Relaxed structures from a DFT study of Pd(acac)2 adsorbed on hydroxylated α-Al2O3(0001), with 15.3 bridging OH per nm²

They can include metastable forms and reference structures, such as a clean host or a free molecule. Learned potentials proposed many of the starting structures, and made any amorphous part.

The free adsorbate (C10H14O4Pd), relaxed in r2SCAN+rVV10:
29
C10H14O4Pd
Pd 0 0.001 0
C 3.072 0.946 2.765
C 2.399 0.397 1.539
O 1.146 0.61 1.498
C 3.162 -0.277 0.579
C 2.683 -0.842 -0.608
C 3.642 -1.535 -1.535
O 1.48 -0.839 -1.018
H 4.141 0.747 2.773
H 2.901 2.023 2.816
H 2.612 0.508 3.653
H 4.22 -0.371 0.773
H 4.662 -1.522 -1.159
H 3.607 -1.053 -2.513
H 3.319 -2.568 -1.676
C -3.642 1.534 1.536
C -2.683 0.842 0.608
O -1.479 0.841 1.017
C -3.161 0.278 -0.58
C -2.398 -0.395 -1.54
C -3.072 -0.945 -2.766
O -1.146 -0.609 -1.498
H -3.608 1.048 2.512
H -3.319 2.566 1.681
H -4.662 1.522 1.159
H -4.22 0.371 -0.774
H -4.14 -0.744 -2.775
H -2.903 -2.022 -2.813
H -2.61 -0.51 -3.653

A slab (Al49C10H35O88Pd), relaxed in r2SCAN+rVV10 with the first 35 atoms held:
183
Lattice="12.5758 0 0 -6.2879 10.891 0 0 0 31" pbc="T T F"
Al 0.001 0 5
Al 8.085 1.556 5
Al 3.594 3.112 5
Al -0.897 4.668 5
Al 7.187 6.224 5
Al 2.696 7.78 5
Al -1.796 9.335 5
O 11.002 0.59 5.137
O 1.299 1.069 5.137
O 3.871 1.453 5.137
O 6.511 2.146 5.137
O 9.383 2.625 5.137
O -0.621 3.009 5.137
O 2.019 3.702 5.137
O 4.892 4.181 5.137
O 7.464 4.565 5.137
O -2.472 5.258 5.137
O 0.401 5.737 5.137
O 2.972 6.121 5.137
O 5.612 6.814 5.137
O -4.091 7.293 5.137
O -1.519 7.677 5.137
O 1.121 8.369 5.137
O 3.994 8.848 5.137
O 6.565 9.233 5.137
O -3.37 9.925 5.137
O -0.498 10.404 5.137
O 2.074 10.789 5.137
Al 5.391 1.038 6.002
Al 0.899 2.594 6.002
Al 8.984 4.149 6.002
Al 4.492 5.705 6.002
Al 0.001 7.261 6.002
Al -4.49 8.817 6.002
Al 3.594 10.373 6.002
Al 2.696 0.519 6.281
Al 10.781 2.074 6.28
Al 6.288 3.632 6.281
Al 1.798 5.186 6.281
Al -2.694 6.742 6.281
Al 5.391 8.299 6.281
Al 0.898 9.855 6.28
O 4.274 0.067 7.28
O 6.786 0.562 7.28
O 9.597 0.934 7.278
O -0.211 1.619 7.281
O 2.302 2.115 7.281
O 5.105 2.49 7.28
O 7.869 3.178 7.281
O 10.384 3.668 7.277
O 0.618 4.044 7.28
O 3.375 4.736 7.282
O 5.89 5.228 7.276
O 8.702 5.6 7.278
O -1.112 6.285 7.282
O 1.397 6.783 7.279
O 4.205 7.157 7.277
O 6.973 7.845 7.28
O -3.089 8.337 7.279
O -0.286 8.712 7.28
O 2.475 9.404 7.278
O 4.993 9.894 7.274
O -4.771 10.266 7.281
Al -0.893 4.661 8.149
Al 2.695 7.784 8.146
Al 8.083 1.558 8.151
Al 3.595 3.116 8.159
Al 7.186 6.221 8.151
Al -1.797 9.338 8.151
Al -6.284 10.886 8.152
Al 5.389 1.046 8.611
Al 0.907 2.584 8.614
Al 8.98 4.148 8.608
Al 4.486 5.713 8.614
Al 0.001 7.256 8.608
Al -4.491 8.813 8.613
Al 3.591 10.379 8.608
O 8.349 0.136 9.457
O 11.197 0.476 9.455
O 1.126 0.957 9.474
O 3.878 1.667 9.477
O 6.69 2.052 9.475
O 9.204 2.517 9.462
O -0.616 3.22 9.464
O 2.208 3.58 9.473
O 4.702 4.081 9.462
O 7.467 4.798 9.457
O -2.283 5.13 9.468
O 0.214 5.627 9.475
O 2.958 6.354 9.468
O 5.798 6.711 9.458
O 8.309 7.185 9.467
O -1.516 7.876 9.469
O 1.294 8.267 9.466
O 3.804 8.748 9.45
O 6.566 9.454 9.464
O -3.181 9.794 9.477
O -0.696 10.3 9.465
Al 2.714 0.504 10.396
Al 10.787 2.053 10.385
Al 6.29 3.669 10.398
Al 1.801 5.183 10.387
Al -2.689 6.714 10.387
Al 5.386 8.3 10.393
Al 0.89 9.887 10.373
Al 12.566 0.007 10.725
Al 8.08 1.602 10.722
Al 3.596 3.128 10.737
Al -0.921 4.641 10.719
Al 7.173 6.259 10.723
Al 2.674 7.823 10.708
Al -1.803 9.295 10.723
O 9.608 1.082 11.54
O 6.862 0.535 11.583
O -0.415 1.527 11.63
O 2.487 1.984 11.63
O 7.683 3.125 11.614
O 10.527 3.524 11.602
H 8.43 3.748 11.636
O 0.632 4.215 11.572
O 3.164 4.676 11.599
O 6.023 5.154 11.57
H 3.912 5.298 11.629
O 8.71 5.755 11.567
O 1.497 6.73 11.627
O 4.202 7.336 11.554
O 6.769 7.779 11.612
O -2.914 8.176 11.628
H 7.494 8.426 11.619
O -0.248 9.008 11.621
O 2.269 9.365 11.584
O 5.127 9.788 11.586
H 3.03 9.971 11.602
O -4.756 10.425 11.578
O -2.218 10.812 11.648
H 4.92 0.38 11.664
H 0.332 2.147 11.659
O 5.135 2.793 11.652
O -1.324 6.148 11.652
H -0.484 6.626 11.668
H 5.553 1.942 11.823
H 0.2 8.199 11.892
H 7.086 0.166 12.449
H -1.696 3.228 12.444
H 6.255 4.831 12.442
H -2.491 7.895 12.443
H 9.864 1.102 12.461
H 2.897 1.716 12.456
H 0.807 4.458 12.482
H 8.866 6.019 12.473
H 1.853 6.501 12.496
H 4.353 7.609 12.462
H 5.35 9.561 12.495
H -4.63 10.71 12.483
H 8.176 2.258 13.789
H 4.311 3.859 13.752
H 7.654 8.275 13.848
H -1.662 9.653 13.895
O 3.048 6.507 14.408
H -1.286 7.989 14.437
Pd 3.082 8.503 14.448
O 5.08 8.62 14.429
O 1.106 8.344 14.5
O 3.12 10.492 14.526
C 8.344 0.292 14.634
C 3.873 4.314 14.645
C 4.088 5.798 14.611
C -1.129 9.05 14.633
C 0.341 9.355 14.584
H 6.244 0.543 14.748
C 8.55 1.782 14.704
H 2.809 4.089 14.66
C 5.823 7.604 14.67
C 0.745 10.696 14.66
H 9.609 2.005 14.825
C 5.393 6.283 14.791
C 7.28 7.928 14.814
H 6.153 5.54 14.993
H 7.858 7.064 15.135
H 7.994 2.203 15.543
H 4.358 3.886 15.524
H 7.4 8.738 15.536
H -1.521 9.289 15.625

A slab (Al49C10H35O88Pd), relaxed in r2SCAN+rVV10 with the first 35 atoms held:
183
Lattice="12.5758 0 0 -6.2879 10.891 0 0 0 31" pbc="T T F"
Al 0.001 0 5
Al 8.085 1.556 5
Al 3.594 3.112 5
Al -0.897 4.668 5
Al 7.187 6.224 5
Al 2.696 7.78 5
Al -1.796 9.335 5
O 11.002 0.59 5.137
O 1.299 1.069 5.137
O 3.871 1.453 5.137
O 6.511 2.146 5.137
O 9.383 2.625 5.137
O -0.621 3.009 5.137
O 2.019 3.702 5.137
O 4.892 4.181 5.137
O 7.464 4.565 5.137
O -2.472 5.258 5.137
O 0.401 5.737 5.137
O 2.972 6.121 5.137
O 5.612 6.814 5.137
O -4.091 7.293 5.137
O -1.519 7.677 5.137
O 1.121 8.369 5.137
O 3.994 8.848 5.137
O 6.565 9.233 5.137
O -3.37 9.925 5.137
O -0.498 10.404 5.137
O 2.074 10.789 5.137
Al 5.391 1.038 6.002
Al 0.899 2.594 6.002
Al 8.984 4.149 6.002
Al 4.492 5.705 6.002
Al 0.001 7.261 6.002
Al -4.49 8.817 6.002
Al 3.594 10.373 6.002
Al 2.696 0.519 6.28
Al 10.78 2.076 6.281
Al 6.289 3.631 6.281
Al 1.797 5.187 6.281
Al -2.694 6.742 6.281
Al 5.39 8.298 6.281
Al 0.899 9.854 6.28
O 4.276 0.064 7.28
O 6.79 0.559 7.278
O 9.598 0.933 7.279
O -0.218 1.621 7.28
O 2.297 2.114 7.275
O 5.107 2.488 7.277
O 7.868 3.178 7.281
O 10.381 3.671 7.278
O 0.613 4.045 7.278
O 3.377 4.733 7.278
O 5.891 5.227 7.277
O 8.699 5.601 7.281
O -1.115 6.289 7.282
O 1.398 6.783 7.279
O 4.208 7.157 7.278
O 6.971 7.845 7.282
O -3.092 8.338 7.279
O -0.283 8.713 7.28
O 2.479 9.4 7.281
O 4.992 9.894 7.279
O -4.775 10.267 7.279
Al 0.002 -0.001 8.149
Al 3.594 3.111 8.149
Al -1.794 9.334 8.149
Al 8.086 1.556 8.15
Al -0.898 4.666 8.154
Al 7.185 6.221 8.153
Al 2.697 7.777 8.151
Al 5.388 1.042 8.61
Al 0.897 2.596 8.61
Al 8.979 4.153 8.614
Al 4.489 5.702 8.613
Al -0.001 7.259 8.613
Al -4.494 8.815 8.61
Al 3.591 10.372 8.61
O 8.364 0.122 9.466
O 11.183 0.476 9.472
O 1.109 0.961 9.46
O 3.867 1.673 9.456
O 6.695 2.031 9.471
O 9.199 2.522 9.465
O -0.623 3.231 9.464
O 2.204 3.59 9.46
O 4.708 4.07 9.46
O 7.459 4.788 9.467
O -2.286 5.145 9.47
O 0.213 5.628 9.468
O 2.968 6.344 9.461
O 5.798 6.704 9.464
O 8.301 7.187 9.47
O -1.517 7.903 9.467
O 1.303 8.259 9.471
O 3.805 8.743 9.465
O 6.564 9.454 9.467
O -3.188 9.811 9.468
O -0.683 10.303 9.467
Al 2.693 0.52 10.379
Al 10.78 2.076 10.382
Al 6.287 3.628 10.407
Al 1.796 5.183 10.395
Al -2.69 6.742 10.387
Al 5.386 8.293 10.384
Al 0.9 9.854 10.381
Al 12.556 0.015 10.719
Al 8.064 1.583 10.718
Al 3.577 3.127 10.715
Al -0.913 4.69 10.73
Al 7.167 6.236 10.725
Al 2.673 7.786 10.723
Al -1.819 9.359 10.719
O 6.961 0.439 11.631
H 4.799 0.632 11.623
O 9.605 1.109 11.581
O -0.409 1.55 11.615
O 2.432 2.005 11.582
H 0.345 2.167 11.596
O 5.112 2.65 11.565
O 7.662 3.096 11.627
O -2.038 3.556 11.618
O 0.626 4.212 11.572
O 3.179 4.656 11.605
O 6.024 5.12 11.591
H 3.929 5.275 11.621
O 8.712 5.766 11.564
O -1.32 6.213 11.631
O 1.539 6.669 11.601
O 4.218 7.328 11.562
O 6.773 7.772 11.623
O -2.937 8.226 11.62
H 7.527 8.389 11.623
O -0.279 8.896 11.585
O 2.285 9.324 11.622
O 5.14 9.782 11.614
H 3.051 9.926 11.633
O -4.768 10.437 11.576
O -2.223 10.885 11.618
H 8.399 3.728 11.657
H -0.555 6.813 11.659
H 7.44 0.132 12.405
H 2.757 1.732 12.445
H -1.629 3.286 12.443
H -2.514 7.913 12.424
H 5.527 9.472 12.437
H 9.73 1.445 12.469
H 5.257 2.845 12.495
H 0.827 4.369 12.498
H 6.246 4.88 12.494
H 8.901 5.964 12.48
H 1.826 6.391 12.477
H 4.368 7.546 12.485
H -0.16 9.231 12.473
H -4.58 10.724 12.47
H 1.946 8.75 13.709
H 5.639 0.515 13.836
H -0.196 1.551 13.787
H 7.138 7.283 13.775
O 4.532 2.705 14.498
O 1.712 3.51 14.535
Pd 3.494 4.4 14.484
O 5.279 5.278 14.535
O 2.468 6.108 14.501
C 3.988 1.56 14.645
H -1.824 10.347 14.649
C 4.963 0.421 14.687
C 1.578 2.258 14.707
C 5.425 6.525 14.735
C 3.02 7.238 14.714
C 2.076 8.401 14.743
C 2.616 1.311 14.767
C 0.16 1.778 14.801
C 6.848 6.993 14.792
H 2.324 0.281 14.921
C 4.395 7.472 14.851
H 4.694 8.493 15.05
H 7.492 6.183 15.135
H 1.109 8.083 15.133
H -0.467 2.563 15.221
H 2.473 9.226 15.333
H 0.084 0.875 15.406
H 6.959 7.861 15.441
H 5.556 0.497 15.602

A slab (Al49C10H35O88Pd), relaxed in r2SCAN+rVV10 with the first 35 atoms held:
183
Lattice="12.5758 0 0 -6.2879 10.891 0 0 0 31" pbc="T T F"
Al 0.001 0 5
Al 8.085 1.556 5
Al 3.594 3.112 5
Al -0.897 4.668 5
Al 7.187 6.224 5
Al 2.696 7.78 5
Al -1.796 9.335 5
O 11.002 0.59 5.137
O 1.299 1.069 5.137
O 3.871 1.453 5.137
O 6.511 2.146 5.137
O 9.383 2.625 5.137
O -0.621 3.009 5.137
O 2.019 3.702 5.137
O 4.892 4.181 5.137
O 7.464 4.565 5.137
O -2.472 5.258 5.137
O 0.401 5.737 5.137
O 2.972 6.121 5.137
O 5.612 6.814 5.137
O -4.091 7.293 5.137
O -1.519 7.677 5.137
O 1.121 8.369 5.137
O 3.994 8.848 5.137
O 6.565 9.233 5.137
O -3.37 9.925 5.137
O -0.498 10.404 5.137
O 2.074 10.789 5.137
Al 5.391 1.038 6.002
Al 0.899 2.594 6.002
Al 8.984 4.149 6.002
Al 4.492 5.705 6.002
Al 0.001 7.261 6.002
Al -4.49 8.817 6.002
Al 3.594 10.373 6.002
Al 2.696 0.519 6.281
Al 10.78 2.074 6.28
Al 6.289 3.631 6.281
Al 1.797 5.186 6.281
Al -2.694 6.743 6.282
Al 5.391 8.299 6.281
Al 0.898 9.856 6.281
O 4.275 0.067 7.279
O 6.788 0.562 7.276
O 9.598 0.933 7.277
O -0.214 1.619 7.278
O 2.297 2.116 7.275
O 5.106 2.492 7.278
O 7.868 3.178 7.282
O 10.381 3.671 7.277
O 0.614 4.046 7.278
O 3.376 4.737 7.283
O 5.89 5.228 7.28
O 8.7 5.6 7.28
O -1.114 6.287 7.282
O 1.398 6.782 7.283
O 4.206 7.156 7.282
O 6.972 7.842 7.281
O -3.089 8.336 7.279
O -0.284 8.711 7.281
O 2.478 9.401 7.28
O 4.993 9.892 7.275
O -4.772 10.265 7.277
Al 3.593 3.111 8.149
Al 2.694 7.782 8.148
Al -6.284 10.886 8.149
Al 8.085 1.555 8.153
Al -0.899 4.663 8.15
Al 7.189 6.222 8.152
Al -1.795 9.338 8.155
Al 5.386 1.044 8.612
Al 0.897 2.588 8.61
Al 8.979 4.147 8.611
Al 4.487 5.709 8.612
Al -0.002 7.262 8.61
Al -4.486 8.816 8.614
Al 3.594 10.377 8.607
O 8.36 0.128 9.452
O 11.193 0.469 9.459
O 1.121 0.956 9.459
O 3.867 1.683 9.459
O 6.695 2.042 9.468
O 9.198 2.521 9.467
O -0.627 3.224 9.455
O 2.2 3.595 9.459
O 4.702 4.082 9.469
O 7.464 4.79 9.469
O -2.293 5.138 9.473
O 0.205 5.63 9.475
O 2.962 6.352 9.477
O 5.795 6.701 9.472
O 8.304 7.186 9.471
O -1.512 7.888 9.474
O 1.301 8.266 9.477
O 3.814 8.744 9.462
O 6.567 9.448 9.46
O -3.177 9.802 9.47
O -0.684 10.301 9.458
Al 2.704 0.51 10.392
Al 10.782 2.054 10.387
Al 6.286 3.632 10.392
Al 1.782 5.187 10.378
Al -2.687 6.735 10.392
Al 5.4 8.297 10.393
Al 0.897 9.889 10.387
Al -0.004 0.006 10.718
Al 8.072 1.588 10.73
Al 3.563 3.14 10.716
Al -0.936 4.643 10.723
Al 7.169 6.245 10.722
Al 2.688 7.822 10.71
Al -1.787 9.341 10.731
O 9.611 1.08 11.547
O 6.923 0.48 11.582
H 4.844 0.603 11.618
O -0.406 1.534 11.603
O 2.436 2.012 11.594
H 0.359 2.133 11.605
O 5.101 2.673 11.566
O 7.665 3.108 11.635
O 10.537 3.518 11.616
H 8.416 3.725 11.649
O 0.627 4.239 11.556
O 3.158 4.688 11.607
O 6.039 5.118 11.614
H 3.915 5.301 11.599
O 8.704 5.776 11.591
O 1.487 6.742 11.62
O 4.205 7.322 11.579
O 6.766 7.762 11.63
O -2.903 8.211 11.63
O -0.247 9.01 11.642
O 2.3 9.352 11.604
O 5.154 9.775 11.61
H 3.039 9.986 11.586
O -4.755 10.43 11.566
O -2.203 10.884 11.601
O -1.34 6.153 11.651
H -0.493 6.614 11.679
H 7.503 8.396 11.66
H 0.174 8.169 11.847
H 7.177 0.105 12.427
H 2.791 1.74 12.444
H -1.619 3.257 12.442
H 6.443 4.82 12.433
H 9.762 1.274 12.475
H 5.256 2.873 12.488
H 0.83 4.232 12.494
H 8.829 6.143 12.467
H 1.827 6.423 12.461
H 4.385 7.616 12.472
H -2.482 7.94 12.45
H 5.549 9.551 12.458
H -4.6 10.622 12.496
H 3.143 9.379 13.748
H 9.311 4.158 13.831
H 3.601 4.977 13.823
H -1.827 10.269 13.771
O 2 0.383 14.47
Pd 0.442 1.626 14.468
O -1.109 2.87 14.518
O 1.552 3.281 14.506
O 5.631 10.858 14.507
C 4.369 10.877 14.646
C 3.193 0.773 14.713
C 9.848 1.133 14.748
C 10.265 2.464 14.677
C 2.805 3.253 14.734
C 9.251 3.569 14.749
C 3.702 9.533 14.679
C 3.452 4.602 14.841
H 4.452 8.751 14.793
C -2.08 10.565 14.795
H 8.787 0.961 14.879
C 3.601 2.105 14.859
H 8.238 3.188 14.862
H 4.648 2.265 15.082
H 4.414 4.553 15.349
H -2.513 9.705 15.306
H -1.175 10.889 15.304
H 2.787 5.287 15.366
H 2.988 9.477 15.502
H 9.499 4.227 15.584

A slab (Al49C10H35O88Pd), relaxed in r2SCAN+rVV10 with the first 35 atoms held:
183
Lattice="12.5758 0 0 -6.2879 10.891 0 0 0 31" pbc="T T F"
Al 0.001 0 5
Al 8.085 1.556 5
Al 3.594 3.112 5
Al -0.897 4.668 5
Al 7.187 6.224 5
Al 2.696 7.78 5
Al -1.796 9.335 5
O 11.002 0.59 5.137
O 1.299 1.069 5.137
O 3.871 1.453 5.137
O 6.511 2.146 5.137
O 9.383 2.625 5.137
O -0.621 3.009 5.137
O 2.019 3.702 5.137
O 4.892 4.181 5.137
O 7.464 4.565 5.137
O -2.472 5.258 5.137
O 0.401 5.737 5.137
O 2.972 6.121 5.137
O 5.612 6.814 5.137
O -4.091 7.293 5.137
O -1.519 7.677 5.137
O 1.121 8.369 5.137
O 3.994 8.848 5.137
O 6.565 9.233 5.137
O -3.37 9.925 5.137
O -0.498 10.404 5.137
O 2.074 10.789 5.137
Al 5.391 1.038 6.002
Al 0.899 2.594 6.002
Al 8.984 4.149 6.002
Al 4.492 5.705 6.002
Al 0.001 7.261 6.002
Al -4.49 8.817 6.002
Al 3.594 10.373 6.002
Al 2.696 0.52 6.28
Al 10.78 2.076 6.281
Al 6.288 3.631 6.281
Al 1.797 5.187 6.281
Al -2.694 6.742 6.281
Al 5.39 8.298 6.281
Al 0.899 9.854 6.28
O 4.276 0.065 7.28
O 6.79 0.559 7.278
O 9.598 0.933 7.279
O -0.217 1.622 7.281
O 2.297 2.115 7.276
O 5.106 2.488 7.277
O 7.868 3.178 7.281
O 10.382 3.672 7.278
O 0.613 4.045 7.278
O 3.377 4.734 7.279
O 5.891 5.227 7.277
O 8.699 5.601 7.281
O -1.114 6.29 7.282
O 1.398 6.783 7.279
O 4.208 7.157 7.278
O 6.971 7.845 7.282
O -3.092 8.338 7.279
O -0.283 8.713 7.279
O 2.479 9.401 7.28
O 4.993 9.895 7.279
O -4.774 10.267 7.279
Al 0.002 0 8.149
Al 8.085 1.557 8.15
Al 3.594 3.112 8.149
Al -1.794 9.334 8.149
Al -0.898 4.666 8.154
Al 7.186 6.221 8.152
Al 2.697 7.777 8.151
Al 5.388 1.042 8.61
Al 0.897 2.597 8.61
Al 8.979 4.153 8.614
Al 4.489 5.703 8.613
Al 0 7.26 8.613
Al -4.493 8.815 8.61
Al 3.591 10.373 8.61
O 8.363 0.123 9.465
O 11.183 0.476 9.472
O 1.11 0.962 9.461
O 3.867 1.674 9.458
O 6.695 2.034 9.467
O 9.199 2.522 9.465
O -0.623 3.232 9.465
O 2.203 3.591 9.461
O 4.708 4.071 9.46
O 7.46 4.789 9.467
O -2.286 5.145 9.47
O 0.213 5.63 9.47
O 2.968 6.345 9.462
O 5.799 6.704 9.463
O 8.301 7.188 9.47
O -1.518 7.902 9.466
O 1.304 8.26 9.468
O 3.806 8.745 9.465
O 6.564 9.456 9.467
O -3.188 9.812 9.47
O -0.683 10.301 9.466
Al 2.693 0.521 10.38
Al 10.779 2.076 10.383
Al 6.287 3.629 10.406
Al 1.796 5.185 10.398
Al -2.69 6.742 10.386
Al 5.386 8.294 10.382
Al 0.901 9.856 10.381
Al 12.556 0.015 10.719
Al 8.063 1.582 10.718
Al 3.577 3.13 10.716
Al -0.913 4.69 10.731
Al 7.167 6.237 10.724
Al 2.674 7.79 10.723
Al -1.817 9.357 10.719
O 6.941 0.446 11.611
H 4.811 0.632 11.605
O 9.604 1.107 11.579
O -0.409 1.55 11.615
O 2.433 2.006 11.585
H 0.344 2.169 11.593
O 5.111 2.655 11.566
O 7.662 3.095 11.628
O -2.04 3.556 11.617
O 0.626 4.215 11.576
O 3.18 4.658 11.605
O 6.025 5.121 11.589
H 3.93 5.279 11.617
O 8.712 5.767 11.563
O -1.321 6.213 11.631
O 1.542 6.673 11.605
O 4.22 7.33 11.561
O 6.773 7.772 11.622
O -2.936 8.228 11.621
H 7.526 8.39 11.621
O -0.275 8.888 11.574
O 2.281 9.328 11.62
O 5.142 9.782 11.614
H 3.039 9.939 11.634
O -4.767 10.439 11.577
O -2.214 10.888 11.617
H 8.4 3.725 11.657
H -0.555 6.813 11.654
H 7.347 0.173 12.437
H -1.633 3.286 12.444
H -2.516 7.913 12.426
H 5.527 9.471 12.437
H 9.73 1.434 12.47
H 2.75 1.744 12.454
H 5.262 2.846 12.495
H 0.83 4.384 12.499
H 6.245 4.889 12.495
H 8.903 5.957 12.48
H 1.839 6.411 12.483
H 4.385 7.552 12.481
H -0.119 9.16 12.477
H -4.588 10.728 12.473
H 2.073 8.878 13.727
H 4.878 0.015 13.78
H -0.179 1.711 13.782
H 7.275 7.321 13.776
O 4.556 2.793 14.523
O 1.757 3.681 14.504
Pd 3.565 4.518 14.475
O 5.371 5.349 14.536
O 2.581 6.249 14.489
C 3.977 1.674 14.717
C 1.584 2.438 14.713
C 5.547 6.593 14.731
C 3.159 7.364 14.712
C 4.891 0.485 14.769
C 2.595 1.471 14.833
C 0.152 1.999 14.789
C 6.982 7.026 14.791
C 4.54 7.565 14.846
C 2.239 8.546 14.761
H 2.274 0.455 15.028
H 5.904 0.805 15.003
H 4.864 8.577 15.047
H -0.467 2.824 15.139
H 7.607 6.198 15.122
H 1.284 8.25 15.195
H 2.673 9.371 15.324
H 0.035 1.139 15.448
H 7.113 7.884 15.449
H -1.743 10.644 15.499
